Relaxed structures: Cmcm SrSn(010) on Fm-3m Cu(110)

4 cells of SrSn(010) on 10 of Cu(110), with [100] along [1-10]; the film is strained by −0.4% and −0.8% in the plane and +0.4% along its normal. The learned potential PET-MAD placed the film on the substrate, for up to three pairs of terminations. DFT then relaxed up to 6 Å on each side of the interface, with the rest of the substrate held and the rest of the film rigid, and the same atoms of each slab alone.

The interface (100 Cu, 16 Sn and 16 Sr atoms), relaxed in r2SCAN+rVV10:
132
Lattice="5.0479 0 0 0 17.8469 0 0 0 35.84" pbc="T T F"
Cu 1.266 1.783 6.798
Cu 3.789 1.783 6.798
Cu 1.266 5.352 6.798
Cu 3.789 5.352 6.798
Cu 1.266 8.921 6.798
Cu 3.789 8.921 6.798
Cu 1.266 12.491 6.798
Cu 3.789 12.491 6.798
Cu 1.266 16.06 6.798
Cu 3.789 16.06 6.798
Cu 0.004 -0.002 7.933
Cu 2.528 -0.002 7.933
Cu 0.004 3.568 7.933
Cu 2.528 3.568 7.933
Cu 0.004 7.137 7.933
Cu 2.528 7.137 7.933
Cu 0.004 10.706 7.933
Cu 2.528 10.706 7.933
Cu 0.004 14.276 7.933
Cu 2.528 14.276 7.933
Cu 1.267 1.785 9.23
Cu 3.791 1.785 9.23
Cu 1.267 5.354 9.23
Cu 3.791 5.354 9.23
Cu 1.267 8.924 9.23
Cu 3.791 8.924 9.23
Cu 1.267 12.493 9.23
Cu 3.791 12.493 9.23
Cu 1.267 16.062 9.23
Cu 3.791 16.062 9.23
Cu 0.001 0 10.465
Cu 2.525 0 10.465
Cu 0.001 3.569 10.465
Cu 2.525 3.569 10.465
Cu 0.001 7.139 10.465
Cu 2.525 7.139 10.465
Cu 0.001 10.708 10.465
Cu 2.525 10.708 10.465
Cu 0.001 14.278 10.465
Cu 2.525 14.278 10.465
Cu 1.262 1.785 11.704
Cu 3.786 1.785 11.704
Cu 1.262 5.354 11.704
Cu 3.786 5.354 11.704
Cu 1.262 8.924 11.704
Cu 3.786 8.924 11.704
Cu 1.262 12.493 11.704
Cu 3.786 12.493 11.704
Cu 1.262 16.062 11.704
Cu 3.786 16.062 11.704
Cu 2.522 7.103 12.922
Cu 5.045 7.103 12.922
Cu 2.522 10.745 12.922
Cu 5.045 10.745 12.922
Cu 2.52 0 13.031
Cu 5.046 0 13.031
Cu 2.518 3.528 12.996
Cu 5.047 3.528 12.995
Cu 2.518 14.319 12.996
Cu 5.047 14.319 12.996
Cu 1.257 8.924 14.075
Cu 3.781 8.924 14.099
Cu 1.256 5.304 14.221
Cu 3.78 5.3 14.209
Cu 1.255 12.544 14.222
Cu 3.779 12.547 14.209
Cu 1.257 1.782 14.33
Cu 3.781 1.785 14.314
Cu 1.256 16.066 14.33
Cu 3.78 16.063 14.315
Cu 2.524 7.113 15.351
Cu 5.026 7.113 15.351
Cu 2.524 10.735 15.352
Cu 5.026 10.736 15.353
Cu 2.514 0.001 15.618
Cu 5.042 0.001 15.617
Cu 2.516 3.611 15.576
Cu 5.038 3.61 15.575
Cu 2.516 14.237 15.576
Cu 5.038 14.237 15.576
Cu 1.247 8.924 16.401
Cu 3.772 8.923 16.493
Cu 1.248 5.519 16.768
Cu 3.772 5.52 16.811
Cu 1.248 12.328 16.772
Cu 3.772 12.328 16.813
Cu 1.249 1.877 16.934
Cu 3.773 1.867 16.913
Cu 1.249 15.973 16.932
Cu 3.773 15.982 16.913
Cu 0.032 7.428 17.824
Cu 2.461 7.429 17.822
Cu 0.032 10.418 17.825
Cu 2.462 10.417 17.824
Cu 0.011 3.827 18.043
Cu 2.479 3.828 18.044
Cu 0.013 14.024 18.044
Cu 2.48 14.024 18.043
Cu 0.007 0.001 18.067
Cu 2.484 0.001 18.067
Sn 1.244 8.925 19.86
Sr 3.767 2.073 20.051
Sr 3.766 6.35 20.073
Sr 3.766 11.503 20.072
Sr 3.767 15.778 20.052
Sn 1.242 4.267 20.506
Sn 1.243 13.585 20.506
Sn 1.243 0.003 20.568
Sn 1.241 6.682 22.384
Sn 1.241 11.171 22.385
Sn 1.241 2.19 22.537
Sn 1.241 15.662 22.537
Sr 3.764 8.927 23.021
Sr 3.765 0.003 23.246
Sr 3.765 4.452 23.203
Sr 3.765 13.401 23.203
Sr 1.239 2.232 25.898
Sr 1.239 6.694 25.898
Sr 1.239 11.155 25.898
Sr 1.239 15.617 25.898
Sn 3.762 0.005 26.611
Sn 3.762 4.466 26.611
Sn 3.762 8.928 26.611
Sn 3.762 13.39 26.611
Sn 3.767 2.234 28.571
Sn 3.767 6.696 28.571
Sn 3.767 11.158 28.571
Sn 3.767 15.619 28.571
Sr 1.245 0.002 29.092
Sr 1.245 4.463 29.092
Sr 1.245 8.925 29.092
Sr 1.245 13.387 29.092

The strained slab of Cmcm SrSn(010) alone (16 Sn and 16 Sr atoms), relaxed in r2SCAN+rVV10:
32
Lattice="5.0479 0 0 0 17.8469 0 0 0 22.4" pbc="T T F"
Sr 3.764 2.233 6.628
Sr 3.764 6.695 6.628
Sr 3.764 11.156 6.628
Sr 3.764 15.618 6.628
Sn 1.24 0.002 7.175
Sn 1.24 4.464 7.175
Sn 1.24 8.925 7.175
Sn 1.24 13.387 7.175
Sn 1.238 2.233 9.122
Sn 1.238 6.694 9.122
Sn 1.238 11.156 9.122
Sn 1.238 15.618 9.122
Sr 3.762 0.001 9.832
Sr 3.762 4.463 9.832
Sr 3.762 8.925 9.832
Sr 3.762 13.387 9.832
Sr 1.238 2.227 12.561
Sr 1.238 6.689 12.561
Sr 1.238 11.151 12.561
Sr 1.238 15.613 12.561
Sn 3.761 0 13.274
Sn 3.761 4.462 13.274
Sn 3.761 8.923 13.274
Sn 3.761 13.385 13.274
Sn 3.765 2.229 15.234
Sn 3.765 6.691 15.234
Sn 3.765 11.153 15.234
Sn 3.765 15.615 15.234
Sr 1.243 4.459 15.755
Sr 1.243 8.92 15.755
Sr 1.243 13.382 15.755
Sr 1.243 17.844 15.755
